Relaxed structures from a DFT study of these cases:
- O on As's site with added H near the interface of Al2O3 on As-terminated In0.5Ga0.5As(001)
- O on As's site near the interface of Al2O3 on As-terminated In0.5Ga0.5As(001)

They can include metastable forms and reference structures, such as a clean host or a free molecule. Learned potentials proposed many of the starting structures, and made any amorphous part.

A periodic cell (Al58As55Ga24H4In24O82, charge +1), relaxed in r2SCAN:
247
Lattice="11.849 0 0 0 11.7451 0 -0.5169 -0.4714 31.2563" pbc="T T T"
As 0.934 0.738 0.234
As 7.944 2.075 0.24
As 4.146 4.72 0.215
As 8.128 7.749 0.267
As 10.67 4.864 0.417
H 5.253 5.748 0.392
As 0.694 6.527 0.508
As 3.481 9.362 0.64
As 9.614 9.711 0.644
In 11.822 2.772 1.559
In 5.81 8.734 1.553
Ga 2.667 11.48 1.605
Ga 8.534 0.019 1.748
In 5.739 2.961 1.694
Ga 2.643 5.732 1.914
Ga 9.024 5.961 1.874
In 11.71 8.634 1.893
As 4.125 1.319 3.021
As 10.102 1.405 3.111
As 7.411 4.437 3.126
As 4.209 7.21 3.191
As 7.269 10.186 3.215
As 1.436 4.126 3.304
As 1.419 10.15 3.317
As 10.157 7.307 3.529
In 5.678 -0.065 4.644
Ga 8.718 2.852 4.58
Ga 2.87 2.739 4.679
In 5.742 5.745 4.702
Ga 2.837 8.657 4.682
In 11.612 11.648 4.669
In 11.746 5.662 4.777
Ga 8.674 8.778 4.772
As 1.449 1.311 6.144
As 7.347 1.384 6.08
As 4.196 4.22 6.167
As 10.06 4.244 6.175
As 1.486 7.196 6.174
As 7.31 7.262 6.181
As 4.155 10.169 6.16
As 10.064 10.209 6.208
Ga 8.7 -0.049 7.593
In 5.782 2.78 7.645
In 11.716 2.797 7.619
Ga 2.832 5.716 7.601
Ga 8.707 5.778 7.59
In 11.706 8.688 7.6
Ga 2.789 11.601 7.635
In 5.748 8.736 7.673
As 4.173 1.315 9.124
As 10.089 1.347 9.084
As 1.486 4.265 9.096
As 7.354 4.31 9.079
As 4.159 7.188 9.083
As 10.079 7.235 9.071
As 1.438 10.141 9.113
As 7.348 10.264 9.104
Ga 8.724 2.838 10.491
In -0.152 5.743 10.495
Ga 2.8 8.633 10.546
Ga 8.744 8.787 10.495
In -0.159 -0.116 10.559
Ga 2.845 2.797 10.59
In 5.714 5.711 10.563
In 5.78 -0.065 10.673
As 7.299 7.307 11.916
As 1.404 1.394 12.029
As 10.143 4.194 11.994
As 1.404 7.171 12.014
As 4.212 10.055 12.004
As 10.101 10.184 12.049
As 7.4 1.505 12.1
As 4.227 4.227 12.148
Ga 8.955 5.993 13.04
Ga 2.822 -0.158 13.311
Ga 8.782 0.001 13.479
Ga 2.705 5.652 13.473
In -0.168 8.655 13.494
In -0.157 2.796 13.649
In 5.779 8.652 13.616
In 5.917 2.919 13.786
As 4.188 1.228 14.822
As 1.45 10.235 14.824
As 4.11 7.01 14.908
As 9.969 7.103 14.886
As 7.425 10.292 14.889
As 10.019 1.426 15.146
As 1.416 4.246 15.156
O 7.046 3.993 15.397
Ga 2.88 8.763 16.227
Ga 8.77 8.777 16.287
Ga 2.778 2.474 16.407
Ga 8.325 2.966 16.354
In 5.598 11.461 16.422
In 5.654 5.484 16.503
In 11.519 5.726 16.517
In -0.14 -0.221 16.598
As 6.653 7.844 17.453
As 0.748 7.943 17.464
H 8.446 0.405 17.698
As 2.087 0.537 17.764
As 7.245 1.325 17.81
As 4.556 3.428 17.765
As 4.679 9.436 17.826
As 10.628 9.438 17.887
As 9.89 4.495 18.208
H 1.07 7.681 18.922
Al 2.986 3.949 19.422
O 9.605 -0.25 19.716
O 1.377 4.663 19.717
Al -0.209 3.753 19.829
O 6.853 5.894 19.821
O -0.028 1.967 19.928
Al 6.905 7.839 19.887
Al 8.612 5.715 19.967
Al 1.546 1.062 20.053
O 6.929 9.623 20.132
Al 7.446 1.742 20.242
O 4.546 0.338 20.287
O 8.753 7.489 20.393
Al 10.39 1.048 20.486
O 9.119 2.332 20.511
O 3.796 5.169 20.527
Al 8.338 10.656 20.494
O 2.734 2.474 20.561
O 6.062 2.785 20.709
Al 5.651 10.828 20.663
Al 4.466 1.946 20.757
Al 5.447 5.755 20.869
O 7.147 0.151 20.986
Al 2.106 5.844 21.016
O 5.435 7.527 21.064
O 1.123 -0.111 21.261
O 2.62 7.519 21.392
O 11.119 3.879 21.559
O 8.713 4.96 21.594
O 0.368 6.397 21.579
Al 9.838 8.236 21.654
O -0.315 8.897 21.828
O 9.118 9.861 21.865
Al 9.319 3.329 22.004
Al 4.126 8.321 22.003
O 4.737 10.036 22.02
O 10.487 0.741 22.265
O 6.208 5.133 22.396
Al 1.071 7.857 22.375
Al 0.645 10.408 22.356
O 4.366 2.658 22.485
Al 6.144 3.332 22.456
O 1.964 4.766 22.478
O 7.769 2.55 22.622
Al 0.16 4.995 22.609
Al 2.697 3.228 22.812
Al 7.901 5.901 22.915
O 9.28 7.155 22.98
O 1.931 9.402 23.016
Al 9.721 10.839 23.21
Al 11.392 1.838 23.338
O 1.221 2.424 23.32
Al 4.782 10.973 23.587
O 5.874 0.749 23.725
O 10.086 3.005 23.659
O 4.092 7.714 23.706
O 11.401 10.728 23.805
O 8.462 0.02 24.001
Al 7.46 1.475 23.998
O 3.521 0.509 24.121
O 1.222 7.301 24.074
O 7.079 7.068 24.209
O 6.09 3.15 24.299
O 11.432 5.169 24.302
Al 4.623 1.931 24.44
O 8.291 4.85 24.375
O 6.128 10.016 24.376
O 9.05 9.435 24.515
O 3.211 3.3 24.628
Al 8.802 7.712 24.616
Al 2.57 8.566 24.556
Al 5.385 7.182 24.775
O 3.758 9.96 24.848
Al 9.942 4.298 24.892
O -0.066 1.388 25.019
Al 7.713 10.446 24.965
Al 6.664 4.614 25.108
Al 1.491 2.373 25.23
O 5.108 5.477 25.266
Al 0.803 6.086 25.308
Al -0.152 -0.307 25.395
Al 3.007 -0.308 25.675
O 7.884 1.658 25.794
Al 3.597 4.615 25.819
O 2.46 5.889 25.93
O 1.341 10.728 25.93
O 9.561 6.954 25.951
Al 5.315 9.84 25.995
O 0.955 3.671 26.249
O 2.444 1.291 26.286
O 4.931 1.959 26.26
O 5.324 8.081 26.31
O 2.226 8.425 26.315
O 9.845 3.448 26.435
O 10.293 0.011 26.476
Al 9.519 1.651 26.585
O 7.108 10.245 26.6
Al 6.547 2.312 26.766
O 6.808 4.077 26.754
O 0.287 6.698 26.894
O 4.407 11.103 26.878
Al 10.577 7.531 27.242
O 11.137 9.232 27.261
Al 1.129 9.539 27.34
Al 3.488 2.024 27.541
O 3.503 3.844 27.453
Al 2.132 6.967 27.471
Al 1.087 3.644 27.986
Al 5.2 7.603 28.044
Al 10.613 10.803 27.989
O 3.826 6.509 28.238
Al 9.681 3.693 28.286
Al 7.684 10.001 28.266
O 9.371 1.916 28.356
O 6.891 2.004 28.429
Al 6.748 4.831 28.35
O 6.583 6.567 28.43
O 8.405 8.447 28.369
O 0.453 11.115 28.374
O 1.843 2.119 28.621
Al 4.743 11.205 28.646
O 11.337 4.086 28.692
O 1.67 5.278 28.705
O 1.765 8.429 28.659
O 9.042 11.098 28.729
O 8.457 4.894 28.763
O 10.336 6.739 28.836
O 4.696 9.142 28.776
O 4.445 1.324 28.902
Al 3.608 4.879 28.978
O 6.538 11.156 29.017
Al 8.436 6.844 29.098
Al 7.996 0.791 29.206
O 5.415 4.08 29.216
O 2.964 11.023 29.177
Al 1.542 0.444 29.347
Al -0.101 5.712 29.367
Al 3.052 9.261 29.58
Al 5.662 2.339 29.702
H 9.525 9.437 30.472

A periodic cell (Al58As55Ga24H4In24O82, net moment 1 μB), relaxed in r2SCAN:
247
Lattice="11.849 0 0 0 11.7451 0 -0.5169 -0.4714 31.2563" pbc="T T T"
As 0.925 0.699 0.22
As 4.129 4.677 0.209
As 7.958 2.048 0.264
As 8.109 7.706 0.258
As 10.62 4.768 0.401
H 5.236 5.694 0.442
As 0.639 6.442 0.51
As 3.453 9.305 0.631
As 9.593 9.661 0.651
In 11.785 2.701 1.575
In 5.774 8.678 1.562
Ga 2.63 11.414 1.61
In 5.708 2.887 1.691
Ga 8.513 11.703 1.755
Ga 2.601 5.661 1.908
Ga 8.984 5.881 1.857
In 11.671 8.551 1.9
As 4.089 1.249 3.013
As 10.073 1.327 3.121
As 7.369 4.36 3.124
As 4.164 7.138 3.183
As 7.24 10.122 3.214
As 1.401 4.059 3.303
As 1.376 10.077 3.31
As 10.11 7.221 3.519
Ga 8.674 2.763 4.585
In 5.638 11.608 4.644
Ga 2.831 2.664 4.677
In 5.687 5.66 4.694
Ga 2.788 8.58 4.68
In 11.567 11.555 4.681
In 11.695 5.58 4.781
Ga 8.626 8.685 4.771
As 1.407 1.23 6.127
As 7.312 1.285 6.09
As 4.109 10.092 6.142
As 4.146 4.141 6.167
As 10.007 4.154 6.163
As 1.431 7.122 6.167
As 7.259 7.164 6.165
As 10.018 10.105 6.205
In 5.75 2.705 7.638
In 11.665 2.705 7.605
Ga 2.764 5.635 7.602
Ga 8.643 5.67 7.59
In 5.694 8.643 7.649
In 11.642 8.585 7.622
Ga 2.74 11.52 7.622
Ga 8.65 11.564 7.616
As 4.129 1.237 9.085
As 10.056 1.238 9.06
As 1.39 4.202 9.08
As 7.302 4.222 9.095
As 4.093 7.122 9.061
As 10.013 7.11 9.066
As 1.389 10.056 9.096
As 7.315 10.084 9.115
Ga 2.777 2.734 10.524
Ga 8.712 2.729 10.484
In 11.582 5.628 10.546
Ga 2.735 8.554 10.55
In 5.662 5.685 10.555
Ga 8.66 8.559 10.572
In 5.724 11.544 10.595
In 11.64 11.522 10.562
As 1.397 1.308 11.969
As 7.363 1.325 11.985
As 10.043 4.1 12.023
As 1.323 7.091 12
As 4.162 9.982 11.987
As 10.048 10.03 12.008
As 4.106 4.201 12.062
As 7.271 7.063 12.068
Ga 2.821 -0.186 13.308
Ga 8.765 -0.129 13.414
In 5.89 2.877 13.498
Ga 8.493 5.378 13.465
Ga 2.607 5.59 13.487
In 11.573 8.515 13.518
In -0.18 2.691 13.557
In 5.757 8.596 13.583
O 7.448 4.094 14.495
As 4.209 1.259 14.779
As 1.356 10.221 14.759
As 9.837 6.929 14.865
As 3.912 7.145 14.866
As 7.389 10.23 14.877
As 10.042 1.273 15.017
As 1.304 4.202 15.128
Ga 8.504 3.174 15.924
Ga 8.765 8.694 16.234
Ga 2.741 2.504 16.339
Ga 2.787 8.909 16.263
In 5.682 -0.175 16.419
In -0.166 -0.234 16.546
In 11.45 5.729 16.557
In 5.114 5.912 16.786
H 8.523 0.689 17.545
As 0.711 7.966 17.465
As 6.54 7.987 17.534
As 7.306 1.594 17.623
As 2.068 0.563 17.715
As 4.533 3.554 17.669
As 10.581 9.438 17.845
As 4.623 9.624 17.854
As 9.984 4.534 18.361
H 1.014 7.696 18.926
Al 3.051 3.994 19.435
O 9.639 -0.157 19.685
O 1.461 4.717 19.775
O 0.026 2.036 19.949
Al -0.14 3.837 19.899
O 6.938 5.947 19.862
Al 6.951 7.885 19.93
Al 1.586 1.103 20.022
Al 8.713 5.781 20.013
Al 7.467 1.832 20.091
O 6.971 9.668 20.163
O 4.533 0.373 20.313
O 8.788 7.568 20.428
Al 10.415 1.142 20.462
O 9.124 2.397 20.529
O 2.799 2.504 20.505
Al 8.372 10.738 20.453
O 3.872 5.202 20.552
Al 5.669 10.872 20.619
O 6.083 2.826 20.71
Al 4.496 1.971 20.805
O 7.158 0.243 20.857
Al 5.522 5.793 20.892
Al 2.173 5.882 21.048
O 5.485 7.562 21.1
O 1.176 -0.063 21.25
O 2.666 7.564 21.404
O 8.79 5.018 21.65
O 0.42 6.425 21.61
O 11.206 3.857 21.663
Al 9.864 8.322 21.675
O -0.273 8.944 21.823
O 9.164 9.965 21.846
Al 9.346 3.366 22.037
Al 4.171 8.368 22.013
O 4.781 10.081 22.018
O 10.526 0.828 22.255
Al 0.692 10.457 22.34
O 6.262 5.169 22.425
Al 1.106 7.903 22.377
O 4.396 2.707 22.508
Al 6.189 3.369 22.463
O 2.035 4.837 22.536
O 7.807 2.618 22.669
Al 0.219 5.042 22.657
Al 2.759 3.308 22.891
Al 7.953 5.953 22.946
O 9.322 7.225 23
O 1.97 9.449 23.016
Al 9.774 10.968 23.164
Al 11.443 1.94 23.316
O 1.288 2.487 23.351
Al 4.825 11.021 23.58
O 5.917 0.798 23.726
O 10.1 3.046 23.713
O 4.128 7.759 23.719
O 11.437 10.785 23.779
O 8.503 0.084 24.003
Al 7.497 1.535 24.022
O 3.566 0.555 24.137
O 1.25 7.362 24.087
O 7.118 7.129 24.221
O 6.116 3.191 24.323
O -0.376 5.214 24.345
O 8.323 4.911 24.421
O 6.171 10.07 24.376
Al 4.671 1.968 24.467
O 9.098 9.494 24.522
Al 8.843 7.778 24.631
Al 2.609 8.618 24.556
O 3.269 3.343 24.677
Al 5.426 7.23 24.784
O 3.801 10.005 24.848
Al 9.973 4.346 24.929
O -0.024 1.428 24.995
Al 7.762 10.498 24.955
Al 6.694 4.652 25.129
Al 1.524 2.396 25.255
O 5.143 5.529 25.289
Al 0.829 6.163 25.327
Al -0.118 -0.263 25.373
Al 3.045 -0.275 25.68
O 7.917 1.694 25.821
Al 3.636 4.666 25.853
O 2.478 5.922 25.949
O 1.371 10.759 25.912
O 9.602 7.007 25.961
Al 5.362 9.887 25.993
O 2.48 1.315 26.309
O 4.972 1.975 26.285
O 0.989 3.677 26.287
O 5.36 8.131 26.32
O 2.268 8.463 26.318
O 10.346 0.065 26.48
O 9.875 3.492 26.472
Al 9.557 1.697 26.601
O 7.155 10.288 26.594
Al 6.582 2.342 26.796
O 6.824 4.106 26.773
O 0.317 6.751 26.923
O 4.437 11.125 26.893
Al 10.597 7.585 27.264
O 11.171 9.278 27.272
Al 1.163 9.578 27.334
O 3.548 3.877 27.475
Al 2.168 7.008 27.485
Al 3.527 2.054 27.559
Al 1.122 3.667 28.016
Al 5.232 7.641 28.049
Al 10.664 10.856 27.992
O 3.861 6.542 28.247
Al 9.714 3.721 28.33
Al 7.733 10.031 28.256
O 9.409 1.941 28.378
Al 6.776 4.864 28.365
O 6.613 6.601 28.422
O 8.445 8.472 28.364
O 0.511 11.155 28.362
O 6.931 2.044 28.461
O 1.888 2.148 28.651
O -0.475 4.119 28.713
O 1.706 5.316 28.715
O 1.798 8.47 28.659
O 9.088 11.125 28.731
Al 4.782 11.228 28.659
O 8.485 4.931 28.769
O 10.365 6.773 28.849
O 4.729 9.172 28.798
O 4.488 1.351 28.915
Al 3.642 4.912 28.998
O 6.581 11.179 29.011
Al 8.461 6.869 29.102
Al 8.031 0.813 29.222
O 5.452 4.119 29.247
O 3.011 11.054 29.213
Al 1.584 0.469 29.367
Al -0.059 5.754 29.353
Al 3.083 9.287 29.595
Al 5.692 2.372 29.73
H 9.508 9.399 30.481

A periodic cell (Al58As55Ga24H4In24O82, charge -1), relaxed in r2SCAN:
247
Lattice="11.849 0 0 0 11.7451 0 -0.5169 -0.4714 31.2563" pbc="T T T"
As 0.894 0.685 0.208
As 4.128 4.678 0.223
As 8.098 7.72 0.241
As 7.968 2.049 0.255
As 10.609 4.769 0.403
H 5.236 5.692 0.46
As 0.631 6.444 0.523
As 3.424 9.293 0.635
As 9.585 9.669 0.638
In 11.769 2.694 1.568
In 5.752 8.682 1.56
Ga 2.605 11.411 1.602
In 5.701 2.877 1.683
Ga 8.504 11.709 1.746
Ga 8.966 5.885 1.846
Ga 2.592 5.66 1.914
In 11.655 8.556 1.9
As 4.072 1.246 2.999
As 10.059 1.327 3.118
As 7.352 4.363 3.109
As 4.152 7.138 3.184
As 7.226 10.127 3.2
As 1.385 4.053 3.295
As 1.358 10.08 3.307
As 10.088 7.224 3.509
Ga 8.654 2.769 4.574
In 5.619 11.608 4.635
Ga 2.813 2.659 4.672
In 5.672 5.655 4.693
Ga 2.771 8.582 4.675
In 11.55 11.556 4.682
In 11.674 5.578 4.771
Ga 8.607 8.687 4.766
As 1.39 1.231 6.121
As 7.289 1.297 6.071
As 9.982 4.156 6.149
As 1.407 7.124 6.149
As 4.089 10.094 6.13
As 4.126 4.139 6.158
As 7.24 7.166 6.157
As 9.998 10.107 6.196
In 5.726 2.705 7.638
In 11.634 2.703 7.594
Ga 2.735 5.635 7.59
Ga 8.623 5.673 7.589
In 5.671 8.644 7.642
In 11.623 8.586 7.618
Ga 2.723 11.519 7.62
Ga 8.63 11.578 7.599
As 4.061 7.125 9.039
As 4.105 1.235 9.077
As 10.035 1.237 9.052
As 1.349 4.208 9.055
As 7.28 4.224 9.086
As 9.997 7.112 9.055
As 1.366 10.06 9.086
As 7.292 10.107 9.081
Ga 2.726 2.733 10.499
Ga 8.69 2.728 10.485
In 5.627 5.688 10.54
Ga 2.71 8.555 10.545
Ga 8.647 8.596 10.534
In 11.554 5.623 10.555
In 11.622 11.524 10.571
In 5.715 11.553 10.596
As 1.364 1.322 11.972
As 7.354 1.32 11.986
As 10.007 4.106 12.023
As 4.044 4.197 12.008
As 1.302 7.092 11.994
As 7.231 7.135 11.988
As 4.137 9.993 11.968
As 10.025 10.035 12.001
Ga 2.808 -0.174 13.304
Ga 8.783 -0.107 13.447
In 5.828 2.89 13.434
Ga 8.398 5.439 13.368
Ga 2.586 5.582 13.481
In 11.547 8.513 13.519
In 11.603 2.662 13.591
In 5.729 8.616 13.573
O 7.21 4.279 14.304
As 1.37 10.195 14.742
As 4.215 1.246 14.776
As 9.801 6.911 14.828
As 3.935 7.106 14.856
As 7.371 10.234 14.868
As 9.96 1.315 15.076
As 1.284 4.189 15.119
Ga 8.363 3.56 15.95
Ga 8.748 8.685 16.206
Ga 2.738 2.487 16.332
Ga 2.793 8.869 16.255
In -0.193 -0.227 16.466
In 5.697 -0.173 16.465
In 11.404 5.709 16.543
In 5.263 5.833 16.686
As 0.682 7.954 17.43
As 6.562 7.966 17.538
H 8.527 0.684 17.561
As 7.306 1.584 17.645
As 2.048 0.535 17.686
As 4.549 3.529 17.651
As 10.566 9.446 17.794
As 4.625 9.585 17.847
As 10.034 4.554 18.451
H 0.976 7.673 18.891
Al 3.093 4.004 19.421
O 9.698 -0.141 19.761
O 1.517 4.739 19.802
O 0.055 2.088 19.918
Al -0.083 3.89 19.949
O 7 5.951 19.89
Al 6.987 7.883 19.939
Al 1.59 1.109 19.985
Al 7.458 1.821 20.075
Al 8.778 5.806 20.061
O 7 9.669 20.169
O 4.556 0.36 20.348
Al 10.42 1.25 20.401
O 9.097 2.449 20.535
O 2.823 2.496 20.457
O 8.808 7.597 20.501
Al 8.396 10.739 20.451
O 3.917 5.201 20.558
Al 5.704 10.873 20.637
O 6.094 2.815 20.737
Al 4.5 1.968 20.806
O 7.194 0.238 20.904
Al 5.568 5.778 20.889
Al 2.229 5.889 21.061
O 5.526 7.549 21.119
O 1.141 -0.045 21.225
O 2.696 7.577 21.411
O 0.457 6.416 21.62
O 8.837 5.021 21.694
O 11.299 3.792 21.758
Al 9.853 8.358 21.772
O -0.266 8.935 21.833
O 9.179 10.024 21.908
Al 4.213 8.359 22.018
O 4.814 10.07 22.032
Al 9.336 3.359 22.094
O 10.521 1.035 22.233
Al 0.703 10.459 22.312
O 6.282 5.146 22.429
Al 1.126 7.909 22.37
O 4.403 2.696 22.519
Al 6.203 3.341 22.488
O 2.1 4.875 22.571
O 7.82 2.581 22.716
Al 0.278 5.061 22.696
Al 2.815 3.353 22.952
Al 7.941 5.942 22.956
O 1.974 9.469 23.013
Al 9.839 11.262 22.972
O 9.297 7.229 23.066
Al -0.379 2.145 23.295
O 1.347 2.532 23.388
Al 4.856 11.011 23.591
O 4.134 7.76 23.728
O 11.399 10.849 23.695
O 5.94 0.784 23.758
O 10.089 3.154 23.788
O 8.547 0.01 24.026
Al 7.531 1.476 24.05
O 3.587 0.551 24.149
O 1.275 7.383 24.087
O 6.099 3.198 24.343
O 7.091 7.074 24.28
O 8.295 4.915 24.432
O -0.315 5.237 24.369
O 6.197 10.043 24.382
Al 4.69 1.958 24.492
Al 2.62 8.636 24.548
O 3.306 3.344 24.721
Al 8.822 7.631 24.747
Al 5.406 7.229 24.82
O 3.817 10.007 24.848
O 9.087 9.298 24.885
O -0.036 1.469 24.952
Al 9.966 4.5 25.017
Al 7.811 10.402 24.982
Al 6.676 4.663 25.137
Al -0.134 -0.231 25.303
Al 1.53 2.392 25.277
O 5.126 5.532 25.33
Al 0.862 6.199 25.336
Al 3.039 -0.284 25.676
O 7.95 1.696 25.82
Al 3.641 4.66 25.897
O 1.342 10.754 25.858
O 2.492 5.925 25.973
O 9.673 6.706 25.966
Al 5.373 9.902 26.003
O 2.481 1.3 26.321
O 4.988 1.95 26.308
O 1.012 3.66 26.324
O 5.353 8.143 26.346
O 2.277 8.47 26.312
O 10.376 0.087 26.465
O 9.882 3.531 26.508
Al 9.596 1.729 26.59
O 7.111 10.345 26.615
Al 6.605 2.336 26.789
O 6.823 4.103 26.782
O 0.343 6.756 26.939
O 4.409 11.107 26.914
Al 10.592 7.531 27.255
O 11.162 9.236 27.254
Al 1.149 9.568 27.306
O 3.559 3.859 27.508
Al 2.179 7.017 27.497
Al 3.539 2.031 27.574
Al 10.668 10.833 27.944
Al 1.13 3.648 28.048
Al 5.228 7.641 28.069
Al 7.74 10.013 28.237
O 3.861 6.536 28.267
O 8.464 8.437 28.282
O 0.518 11.121 28.34
O 9.426 1.934 28.378
Al 9.72 3.719 28.353
Al 6.775 4.859 28.374
O 6.609 6.596 28.429
O 6.946 2.021 28.452
O 1.799 8.473 28.65
O 1.895 2.123 28.669
O -0.465 4.104 28.746
O 1.713 5.298 28.742
O 9.099 11.102 28.703
Al 4.79 11.21 28.676
O 8.482 4.928 28.787
O 4.725 9.166 28.827
O 4.502 1.334 28.931
O 10.373 6.756 28.859
Al 3.642 4.903 29.022
O 6.594 11.148 29.04
Al 8.466 6.86 29.1
Al 8.051 0.793 29.209
O 3.014 11.051 29.239
O 5.466 4.105 29.267
Al 1.574 0.443 29.365
Al -0.049 5.742 29.373
Al 3.07 9.286 29.603
Al 5.716 2.354 29.725
H 9.507 9.408 30.47

A periodic cell (Al58As55Ga24H4In24O82, net moment 1 μB), relaxed in r2SCAN:
247
Lattice="11.849 0 0 0 11.7451 0 -0.5169 -0.4714 31.2563" pbc="T T T"
As 0.902 0.683 0.217
As 4.133 4.679 0.226
As 7.965 2.047 0.26
As 8.105 7.717 0.251
As 10.617 4.771 0.41
H 5.24 5.695 0.458
As 0.639 6.444 0.526
As 3.434 9.293 0.636
As 9.591 9.668 0.645
In 11.778 2.696 1.57
In 5.763 8.682 1.558
Ga 2.616 11.409 1.607
In 5.709 2.88 1.689
Ga 8.509 11.707 1.751
Ga 2.6 5.661 1.918
Ga 8.977 5.885 1.856
In 11.664 8.556 1.901
As 4.082 1.245 3.008
As 10.068 1.327 3.123
As 7.364 4.358 3.122
As 4.16 7.141 3.188
As 7.235 10.122 3.208
As 1.395 4.053 3.302
As 1.369 10.077 3.315
As 10.102 7.225 3.518
Ga 8.669 2.763 4.584
In 5.63 11.605 4.639
Ga 2.826 2.66 4.675
In 5.682 5.657 4.693
Ga 2.782 8.58 4.682
In 11.56 11.556 4.683
In 11.688 5.578 4.775
Ga 8.618 8.685 4.769
As 1.403 1.229 6.127
As 7.305 1.284 6.086
As 4.104 10.092 6.142
As 4.14 4.138 6.165
As 10.002 4.154 6.162
As 1.423 7.119 6.164
As 7.253 7.162 6.164
As 10.011 10.105 6.204
In 5.744 2.703 7.635
In 11.66 2.704 7.602
Ga 2.757 5.632 7.598
Ga 8.638 5.67 7.589
In 5.687 8.64 7.646
In 11.635 8.584 7.619
Ga 2.735 11.519 7.622
Ga 8.642 11.563 7.613
As 4.122 1.238 9.084
As 10.05 1.236 9.056
As 1.384 4.2 9.078
As 7.296 4.22 9.091
As 4.085 7.119 9.057
As 10.008 7.11 9.065
As 1.382 10.054 9.092
As 7.309 10.082 9.111
Ga 2.771 2.735 10.523
Ga 8.707 2.728 10.479
In 11.577 5.627 10.542
Ga 2.727 8.552 10.545
In 5.656 5.682 10.551
Ga 8.654 8.558 10.569
In 5.718 11.543 10.589
In 11.634 11.52 10.559
As 1.391 1.308 11.966
As 7.359 1.322 11.979
As 10.038 4.1 12.018
As 1.318 7.088 11.998
As 4.155 9.982 11.98
As 10.042 10.028 12.005
As 4.101 4.202 12.062
As 7.264 7.062 12.064
Ga 2.816 -0.187 13.302
Ga 8.758 -0.131 13.408
In 5.884 2.871 13.491
Ga 8.487 5.377 13.458
Ga 2.604 5.592 13.489
In 11.566 8.509 13.513
In -0.184 2.694 13.552
In 5.747 8.597 13.576
O 7.442 4.089 14.486
As 1.349 10.219 14.75
As 4.204 1.257 14.774
As 9.829 6.925 14.863
As 3.902 7.156 14.867
As 7.381 10.229 14.871
As 10.034 1.276 15.007
As 1.299 4.204 15.127
Ga 8.5 3.178 15.912
Ga 8.754 8.692 16.226
Ga 2.74 2.504 16.335
Ga 2.78 8.922 16.269
In 5.677 -0.176 16.416
In -0.173 -0.232 16.528
In 11.451 5.739 16.555
In 5.115 5.924 16.778
H 8.519 0.691 17.547
As 0.698 7.983 17.466
As 6.543 7.99 17.547
As 7.303 1.6 17.616
As 4.543 3.564 17.648
As 2.065 0.551 17.697
As 10.562 9.45 17.831
As 4.625 9.628 17.86
As 10.005 4.574 18.389
H 0.993 7.709 18.927
Al 3.072 4.007 19.423
O 9.666 -0.128 19.72
O 1.488 4.741 19.778
O 0.039 2.083 19.9
Al -0.113 3.883 19.915
O 6.969 5.961 19.875
Al 6.967 7.894 19.948
Al 1.582 1.117 19.993
Al 8.745 5.813 20.045
Al 7.457 1.855 20.081
O 6.984 9.678 20.171
O 4.54 0.375 20.326
Al 10.411 1.235 20.4
O 2.81 2.502 20.449
Al 8.382 10.749 20.443
O 9.102 2.457 20.511
O 3.894 5.212 20.543
O 8.793 7.601 20.483
Al 5.681 10.88 20.628
O 6.076 2.829 20.721
O 7.174 0.258 20.847
Al 4.486 1.974 20.813
Al 5.544 5.79 20.889
Al 2.202 5.896 21.049
O 5.504 7.561 21.114
O 1.13 -0.04 21.224
O 2.679 7.581 21.402
O 0.439 6.424 21.609
O 11.256 3.829 21.704
O 8.813 5.028 21.671
Al 9.842 8.36 21.759
O -0.278 8.942 21.828
O 9.17 10.03 21.885
Al 4.189 8.369 22.019
O 4.796 10.083 22.023
Al 9.34 3.372 22.072
O 10.511 1.004 22.223
Al 0.695 10.461 22.315
O 6.268 5.155 22.42
Al 1.112 7.912 22.37
O 4.388 2.714 22.51
Al 6.193 3.353 22.48
O 2.076 4.873 22.55
O 7.814 2.59 22.685
Al 0.253 5.057 22.677
Al 2.794 3.36 22.953
Al 7.935 5.945 22.954
O 9.287 7.231 23.049
O 1.968 9.469 23.006
Al 9.823 11.231 22.994
Al 11.458 2.091 23.309
O 1.319 2.541 23.376
Al 4.841 11.019 23.588
O 5.925 0.798 23.729
O 4.124 7.762 23.724
O 11.396 10.847 23.702
O 10.093 3.137 23.759
O 8.527 0.033 24.013
Al 7.513 1.5 24.038
O 3.575 0.557 24.146
O 1.26 7.386 24.084
O 6.104 3.198 24.331
O 7.086 7.073 24.274
O 8.298 4.906 24.419
O -0.334 5.235 24.356
O 6.184 10.062 24.378
Al 4.68 1.963 24.489
Al 2.609 8.636 24.551
O 3.291 3.346 24.715
Al 8.818 7.659 24.73
Al 5.398 7.225 24.813
O 9.082 9.336 24.804
O 3.806 10.009 24.843
O -0.032 1.451 24.958
Al 9.964 4.467 24.995
Al 7.797 10.425 24.974
Al 6.676 4.665 25.136
Al -0.141 -0.246 25.319
Al 1.521 2.392 25.277
O 5.12 5.528 25.32
Al 0.845 6.198 25.331
Al 3.033 -0.282 25.678
O 7.933 1.697 25.816
Al 3.632 4.663 25.894
O 1.341 10.751 25.864
O 2.478 5.923 25.963
O 9.653 6.759 25.967
Al 5.366 9.901 26
O 2.475 1.302 26.32
O 4.98 1.959 26.3
O 0.995 3.66 26.318
O 5.347 8.141 26.337
O 2.27 8.468 26.313
O 10.36 0.083 26.466
O 9.874 3.519 26.495
Al 9.574 1.72 26.597
O 7.114 10.332 26.609
Al 6.594 2.339 26.793
O 6.819 4.105 26.779
O 0.331 6.756 26.934
O 4.408 11.112 26.908
Al 10.584 7.541 27.26
O 11.155 9.245 27.252
Al 1.145 9.568 27.313
O 3.548 3.861 27.504
Al 2.168 7.013 27.494
Al 3.528 2.034 27.574
Al 1.12 3.65 28.043
Al 10.66 10.837 27.953
Al 5.221 7.64 28.063
Al 7.733 10.014 28.24
Al 9.713 3.72 28.345
O 3.855 6.535 28.258
O 8.46 8.442 28.294
O 0.509 11.127 28.343
O 9.414 1.936 28.379
Al 6.77 4.861 28.373
O 6.604 6.599 28.43
O 6.936 2.024 28.455
O 1.886 2.126 28.666
O -0.475 4.107 28.741
O 1.705 5.301 28.738
O 1.792 8.47 28.652
O 9.09 11.106 28.708
Al 4.782 11.211 28.672
O 8.477 4.928 28.784
O 4.72 9.166 28.819
O 4.494 1.336 28.927
O 10.368 6.759 28.861
Al 3.636 4.905 29.018
O 6.586 11.153 29.034
Al 8.462 6.862 29.101
Al 8.038 0.793 29.213
O 3.007 11.05 29.234
O 5.456 4.107 29.262
Al 1.57 0.446 29.366
Al -0.057 5.743 29.374
Al 3.067 9.284 29.601
Al 5.704 2.357 29.727
H 9.51 9.408 30.476
